Relaxed structures: amorphous SiO2/HfO2 with an oxide layer of 50% Ac and 50% Al

Each slab has the added oxide between SiO2 below and HfO2 above. Learned potentials melted, quenched and relaxed it. DFT then relaxed only its middle, for up to 12 steps.

A slab (Ac4Al4Hf24O108Si24), relaxed in r2SCAN:
164
Lattice="10.5 0 0 0 10.5 0 0 0 29" pbc="T T F"
O 7.371 4.934 5.341
O 4.651 5.591 5.314
O 2.756 3.813 5.55
O 6.246 7.569 5.528
O 1.428 1.684 5.589
O 9.384 2.866 5.583
Si 6.162 5.963 5.831
O 9.777 0.232 5.853
O 4.251 1.66 6.015
Si 3.29 5.213 6.132
O 2.093 6.323 6.144
Si 10.389 1.69 6.157
Si 2.782 2.344 6.237
O 6.855 2.518 6.193
Si 8.045 3.649 6.17
O 6.211 10.37 6.154
O 8.3 8.687 6.301
O 0.492 8.458 6.492
Si 6.706 8.83 6.474
Si 5.757 1.38 6.629
Si 9.676 9.382 6.737
Si 1.117 7.121 7.183
O 6.214 5.723 7.436
O 8.59 4.231 7.61
O 3.717 4.89 7.662
O 10.267 6.33 7.669
O 10.495 1.789 7.789
O 2.528 2.356 7.856
O 6.161 8.542 7.971
O 5.701 1.542 8.241
O 9.468 9.701 8.307
Si 9.78 4.975 8.435
O 0.676 4.146 8.473
Si 5.046 5.304 8.468
O 2.06 7.514 8.454
Si 1.121 2.605 8.63
O 3.852 9.133 9.092
Si 5.189 8.229 9.233
O 5.643 4.067 9.309
O 4.833 6.62 9.38
Si 5.972 2.425 9.573
Si 2.404 8.601 9.579
O 1.343 9.845 9.572
Si 10.214 9.919 9.738
O 7.6 2.315 9.837
O 9.158 5.352 9.87
O 1.467 2.367 10.169
O 9.711 0.805 10.395
O 5.66 8.52 10.734
Si 8.225 1.264 10.913
O 9.977 8.769 10.866
O 7.357 10.395 10.882
O 5.236 2.23 10.953
O 2.458 7.847 11.012
Si 9.409 5.072 11.445
Si 1.315 3.063 11.646
O 10.369 3.82 11.637
Si 6.668 9.235 11.746
O 2.325 4.269 11.966
Ac 5.637 4.428 12.003
O 9.838 6.476 12.119
O 7.748 8.071 12.065
O 8.102 4.558 12.224
Si 9.356 8.011 12.153
O 8.234 1.797 12.406
Si 3.035 7.469 12.509
O 1.281 1.872 12.7
O 4.084 6.221 12.657
O 5.951 9.749 13.095
O 3.426 8.851 13.176
Al 8.17 3.19 13.434
O 1.82 6.73 13.366
Ac 1.584 10.232 13.415
Al 2.891 5.016 13.463
O 4.045 3.581 13.639
O 9.8 8.714 13.565
O 6.721 3.814 14.189
O 5.57 1.416 14.547
Si 6.002 10.363 14.585
Si 4.328 2.456 14.733
O 7.065 7.255 14.673
O 3.035 1.477 14.907
O 8.978 2.551 14.856
Al 1.504 6.708 15.144
O 7.547 10.192 15.067
O 2.648 5.311 15.245
Hf 8.914 7.808 15.34
O 10.298 6.479 15.481
O 0.659 0.656 15.697
Hf 9.117 0.774 15.67
O 1.775 8.393 15.683
O 5.137 9.582 15.791
O 4.477 3.251 16.142
Al 1.917 1.782 16.184
Hf 5.953 7.72 16.182
O 9.64 9.334 16.505
Ac 7.134 3.628 16.569
O 4.832 6.278 16.938
O 1.614 3.302 16.951
O 7.708 7.582 17.071
Hf 3.475 4.602 17.227
Hf 1.122 9.425 17.172
O 8.601 1.523 17.34
O 9.017 4.724 17.384
O 2.373 0.682 17.558
O 1.885 5.894 17.663
O 5.42 1.286 17.876
Hf 0.248 4.599 18.056
Hf 4.369 10.091 18.112
O 2.813 8.72 18.304
O 5.324 4.419 18.399
O 5.57 8.465 18.397
O 0.328 8.255 18.605
O 3.252 3.218 18.985
Hf 5.45 6.433 19.057
O 0.136 2.963 19.206
Ac 8.492 8.364 19.243
Hf 1.831 1.795 19.312
Hf 8.79 1.76 19.328
O 7.229 2.947 19.336
Hf 1.866 7.112 19.28
Hf 5.254 2.545 19.364
O 0.222 0.493 19.7
O 0.341 5.778 19.739
O 7.571 0.22 19.783
O 3.742 0.621 19.776
O 3.631 6.059 19.762
O 7.209 6.154 19.772
O 1.975 1.81 21.406
O 5.469 1.808 21.4
O 8.978 1.811 21.398
O 1.975 7.058 21.402
O 5.473 7.059 21.402
O 8.976 7.062 21.4
O 1.973 4.536 21.596
O 5.47 4.538 21.591
O 8.972 4.54 21.593
O 1.976 9.785 21.594
O 5.471 9.787 21.598
O 8.975 9.791 21.594
Hf 0.226 0.407 21.887
Hf 3.723 0.406 21.891
Hf 7.223 0.405 21.885
Hf 0.222 5.656 21.886
Hf 3.722 5.657 21.887
Hf 7.222 5.656 21.886
Hf 1.973 3.072 22.988
Hf 5.471 3.071 22.981
Hf 8.973 3.07 22.981
Hf 1.973 8.321 22.985
Hf 5.473 8.32 22.986
Hf 8.974 8.323 22.982
O 0.223 1.782 23.357
O 3.724 1.783 23.36
O 7.224 1.781 23.351
O 0.22 4.223 23.411
O 3.723 4.224 23.413
O 7.22 4.221 23.407
O 0.224 7.033 23.354
O 3.723 7.031 23.358
O 7.224 7.032 23.354
O 0.224 9.474 23.412
O 3.722 9.473 23.418
O 7.223 9.473 23.411

A slab (Ac4Al4Hf24O108Si24), relaxed in r2SCAN:
164
Lattice="10.5 0 0 0 10.5 0 0 0 30" pbc="T T F"
O 0.847 8.879 5.463
O 0.932 1.259 5.678
O 0.265 6.257 5.79
O 2.784 7.264 5.805
Si 1.23 7.497 6.233
Si 0.783 10.255 6.314
O 1.045 3.868 6.383
O 5.348 8.243 6.415
O 8.918 4.305 6.452
O 4.71 5.647 6.543
Si 10.377 4.962 6.697
Si 4.135 7.156 6.662
Si 1.398 2.364 6.807
O 9.794 10.191 6.91
O 8.168 1.87 7.034
O 2.973 2.084 7.109
O 4.761 0.127 7.199
O 6.418 3.913 7.23
O 2.071 10.156 7.332
Si 7.937 3.423 7.407
O 7.31 9.97 7.415
Si 5.804 9.42 7.483
Si 8.584 0.428 7.657
Si 3.33 0.616 7.739
Si 5.347 4.935 7.859
O 1.03 7.616 7.862
O 0.608 2.029 8.188
O 3.703 7.353 8.221
O 10.328 5.417 8.259
O 4.253 4.157 8.768
O 5.888 6.121 8.881
O 8.192 3.64 8.98
Si 0.256 6.779 9.027
O 5.713 8.797 8.987
O 9.165 0.664 9.179
O 3.46 0.611 9.346
Si 4.938 7.411 9.277
Si 0.02 1.495 9.593
O 9.535 7.606 9.68
O 1.441 6.506 10.118
Si 4.731 3.624 10.267
O 1.059 0.481 10.418
Si 7.694 4.23 10.449
O 5.133 2.051 10.481
O 10.366 2.69 10.63
O 6.108 4.382 10.562
Si 2.615 10.454 10.56
O 4.169 7.191 10.677
O 8.269 5.707 10.839
O 2.25 8.891 10.879
Si 2.559 7.253 11.033
Si 8.753 7.236 11.088
O 7.587 8.382 11.331
O 3.652 3.99 11.411
O 8.036 3.112 11.553
O 3.492 0.433 11.833
Si 4.963 1.22 11.88
O 6.195 0.162 12.041
Si 9.547 2.792 12.068
O 9.815 7.389 12.292
O 2.407 6.682 12.511
Si 6.796 9.208 12.535
Ac 0.117 9.804 12.824
O 9.629 1.399 12.85
O 10.036 4.076 12.862
Si 4.02 3.784 13.021
O 4.79 2.303 13.08
O 5.622 8.384 13.17
O 4.932 4.937 13.622
O 7.975 9.411 13.695
O 2.595 3.779 13.812
Ac 0.502 5.784 13.878
Ac 4.181 7.047 14.266
O 1.998 8.525 14.349
O 9.869 8.257 15.026
O 0.66 0.441 15.236
Si 8.384 8.965 15.245
Al 2.241 3.573 15.514
O 0.525 3.685 15.665
Hf 1.065 9.141 15.856
O 7.478 7.828 15.997
O 3.217 2.244 16.218
O 2.801 5.102 16.244
O 8.568 10.25 16.156
Ac 9.56 1.923 16.31
O 4.14 7.112 16.973
Al 4.791 2.511 17.137
O 2.627 9.884 17.067
O 6.055 1.308 17.234
O 5.014 4.231 17.183
O 1.461 7.61 17.223
Si 3.967 5.481 17.305
Al 2.516 1.098 17.397
Hf 7.689 7.516 17.949
Al 3.185 8.352 17.866
O 0.983 1.567 18.083
O 6.235 6.297 18.32
O 3.84 1.665 18.511
O 9.225 6.21 18.487
O 9.588 8.835 18.731
O 7.099 9.196 18.82
O 3.642 5.544 18.937
Hf 0.444 7.392 18.898
O 4.378 9.371 18.87
Hf 5.909 0.323 18.951
O 9.116 2.208 19.041
O 2.269 8.093 19.538
O 5.947 2.304 19.787
O 0.842 5.673 19.94
Hf 0.508 1.915 19.986
Hf 5.896 5.928 20.185
O 2.135 3.333 20.339
O 2.23 0.65 20.424
O 7.396 4.496 20.417
O 7.546 7.166 20.42
Hf 8.558 9.259 20.425
O 7.414 0.429 20.518
Hf 3.932 2.229 20.453
Hf 7.873 2.442 20.529
Hf 9.133 5.614 20.471
Hf 2.651 5.249 20.59
Hf 3.281 9.457 20.569
O 4.748 0.372 20.985
O 10.008 0.388 20.957
O 9.868 3.697 21.001
O 4.567 4.17 21.001
O 4.606 7.291 21.016
O 9.986 7.53 20.988
O 3.42 2.178 22.617
O 8.667 2.176 22.613
O 3.415 5.67 22.619
O 8.665 5.67 22.621
O 3.418 9.169 22.62
O 8.667 9.167 22.619
O 0.693 2.173 22.814
O 5.944 2.171 22.809
O 0.69 5.672 22.822
O 5.942 5.67 22.816
O 0.693 9.169 22.817
O 5.943 9.17 22.814
Hf 4.831 0.421 23.103
Hf 10.081 0.421 23.101
Hf 4.827 3.92 23.102
Hf 10.078 3.921 23.106
Hf 4.828 7.419 23.103
Hf 10.078 7.421 23.109
Hf 2.165 2.172 24.201
Hf 7.415 2.172 24.198
Hf 2.164 5.67 24.206
Hf 7.413 5.669 24.204
Hf 2.164 9.169 24.204
Hf 7.413 9.169 24.202
O 1.018 0.422 24.627
O 3.458 0.423 24.573
O 6.268 0.423 24.627
O 8.707 0.423 24.568
O 1.015 3.919 24.633
O 3.456 3.92 24.575
O 6.265 3.919 24.627
O 8.707 3.92 24.578
O 1.015 7.423 24.637
O 3.455 7.42 24.574
O 6.265 7.421 24.63
O 8.705 7.421 24.579
